Relaxed surfaces of SSc5Se4 (R-3m)

Miller indices refer to the conventional cell with roughly a = 3.8 Å, c = 46.9 Å. A slab's termination, or an adsorbate's site, needn't be the most stable one. Unless it was free, the lattice is the bulk crystal's, which may come from another functional.

A (10-17) slab (4 S, 20 Sc and 16 Se atoms), relaxed in r2SCAN with the first 15 atoms held:
40
Lattice="3.8167 0 0 -1.9083 17.4963 0 0 0 26.4803" pbc="T T F"
Sc 0 8.913 11.002
Se 1.908 10.866 11.27
Sc 0 12.881 11.508
S 1.908 14.582 11.9
Sc 0 16.283 12.292
Se 0 0.802 12.53
Sc 1.908 2.755 12.799
Se 0 4.648 13.096
Sc 1.908 6.563 13.384
Se 0 8.477 13.671
Sc 1.908 10.37 13.969
Se 0 12.323 14.237
Sc 1.908 14.338 14.475
S 0 16.039 14.867
Sc 0 0.244 15.259
Se 0 5.659 7.455
Sc 1.908 3.785 7.734
Sc 1.908 7.453 8.227
Se 0 9.448 8.157
Sc 1.908 11.382 8.78
S 0 13.153 8.823
Sc 1.908 14.814 9.449
Se 0 16.827 9.413
Sc 0 1.273 9.752
Se 1.908 3.147 10.212
Sc 0 5.104 10.228
Se 1.908 6.995 10.768
Se 1.908 2.254 15.405
Sc 0 4.13 15.905
Se 1.908 6.103 16.015
Sc 0 8.042 16.507
Se 1.908 10.001 16.772
Sc 0 11.914 16.768
Sc 0 15.786 17.311
Se 1.908 13.771 17.382
Sc 1.908 1.74 17.93
S 1.908 17.446 17.921
Sc 1.908 5.619 18.563
Se 0 3.587 18.664
Se 0 7.351 19.087

A (1 0 -1 16) slab (5 S, 25 Sc and 20 Se atoms), relaxed in r2SCAN:
50
Lattice="3.8167 0 0 0 23.6094 0 0 0 26.4577" pbc="T T F"
Se 0 18.538 7.444
Sc 1.908 16.872 8.121
Se 0 14.854 8.188
S 1.908 1.402 8.753
Sc 0 3.108 8.89
Se 0 11.114 8.883
Sc 1.908 13.074 9.057
Sc 0 23.38 9.448
Se 1.908 21.375 9.485
Sc 1.908 9.435 9.852
Se 0 7.461 9.974
Sc 0 19.448 9.953
Se 1.908 17.526 10.63
Sc 1.908 5.605 10.763
Sc 0 15.526 10.908
S 0 3.904 11.237
Sc 1.908 2.115 11.301
Sc 0 11.814 11.567
Se 1.908 13.754 11.594
Se 0 0.229 12.05
Sc 1.908 21.891 12.182
Se 1.908 10.012 12.393
Se 0 20.033 12.737
Sc 0 8.014 12.758
S 1.908 6.333 13.229
Sc 1.908 18.138 13.229
Sc 0 4.652 13.7
Se 0 16.243 13.721
Se 1.908 2.655 14.064
Sc 1.908 14.385 14.276
Se 0 12.437 14.408
Sc 0 0.852 14.891
Se 1.908 22.522 14.863
S 0 8.762 15.22
Sc 1.908 10.551 15.157
Sc 0 20.75 15.55
Sc 1.908 7.061 15.695
Se 1.908 18.75 15.827
Se 0 5.205 16.484
Sc 0 16.828 16.505
Sc 1.908 3.231 16.605
Sc 0 12.896 17.01
Se 1.908 14.9 16.972
Sc 1.908 23.202 17.4
Se 0 1.552 17.575
Sc 0 9.559 17.567
S 1.908 11.265 17.704
Sc 1.908 19.404 18.337
Se 0 21.422 18.27
Se 0 17.738 19.014

A (1 0 -1 16) slab (8 S, 40 Sc and 32 Se atoms), relaxed in r2SCAN:
80
Lattice="3.8167 0 0 0 23.6094 0 0 0 33.0537" pbc="T T F"
Se 0 18.502 7.406
Se 0 14.817 8.127
Sc 1.908 16.831 8.079
S 1.908 1.417 8.796
Sc 0 3.114 8.881
Se 0 11.094 8.953
Sc 1.908 13.048 9.031
Sc 0 23.358 9.449
Se 1.908 21.376 9.477
Sc 1.908 9.432 9.947
Sc 0 19.464 9.89
Se 0 7.481 10.06
Se 1.908 17.52 10.585
Sc 1.908 5.617 10.78
Sc 0 15.487 10.844
S 0 3.905 11.21
Sc 1.908 2.136 11.366
Se 1.908 13.72 11.534
Sc 0 11.826 11.653
Se 0 0.227 12.008
Sc 1.908 21.916 12.22
Se 1.908 10.018 12.475
Se 0 20.012 12.646
Sc 0 8.043 12.891
S 1.908 6.341 13.237
Sc 1.908 18.118 13.255
Sc 0 4.642 13.62
Se 0 16.223 13.557
Se 1.908 2.678 14.147
Sc 1.908 14.39 14.102
Sc 0 0.768 14.631
Se 0 12.457 14.552
Se 1.908 22.467 14.976
Sc 1.908 10.517 15.165
S 0 8.789 15.417
Sc 0 20.563 15.363
Sc 1.908 7.085 15.724
Se 1.908 18.727 15.831
Sc 0 16.882 16.202
Se 0 5.127 16.316
Se 1.908 14.943 16.737
Sc 1.908 3.188 16.852
Se 0 1.343 17.223
Sc 0 12.986 17.329
S 1.908 11.282 17.637
Sc 1.908 23.117 17.69
Sc 0 9.554 17.888
Se 0 21.213 18.078
Sc 1.908 19.302 18.423
Se 1.908 7.613 18.501
Se 0 17.393 18.907
Sc 0 5.68 18.951
Sc 1.908 15.429 19.434
Se 1.908 3.848 19.496
Sc 0 1.953 19.799
S 0 13.729 19.816
Sc 1.908 12.028 20.163
Se 1.908 0.058 20.408
Se 0 10.052 20.579
Sc 0 21.764 20.834
Se 1.908 19.844 21.046
Sc 1.908 8.245 21.4
Se 0 6.351 21.52
Sc 0 17.935 21.688
S 1.908 16.166 21.844
Sc 1.908 4.584 22.209
Sc 0 14.454 22.273
Se 0 2.551 22.469
Se 1.908 12.59 22.994
Sc 0 10.639 23.107
Sc 1.908 0.607 23.164
Sc 1.908 20.322 23.605
Se 0 22.304 23.577
Sc 0 7.023 24.023
Se 1.908 8.977 24.101
Sc 1.908 16.956 24.173
S 0 18.654 24.258
Se 1.908 5.253 24.926
Sc 0 3.239 24.975
Se 1.908 1.568 25.648
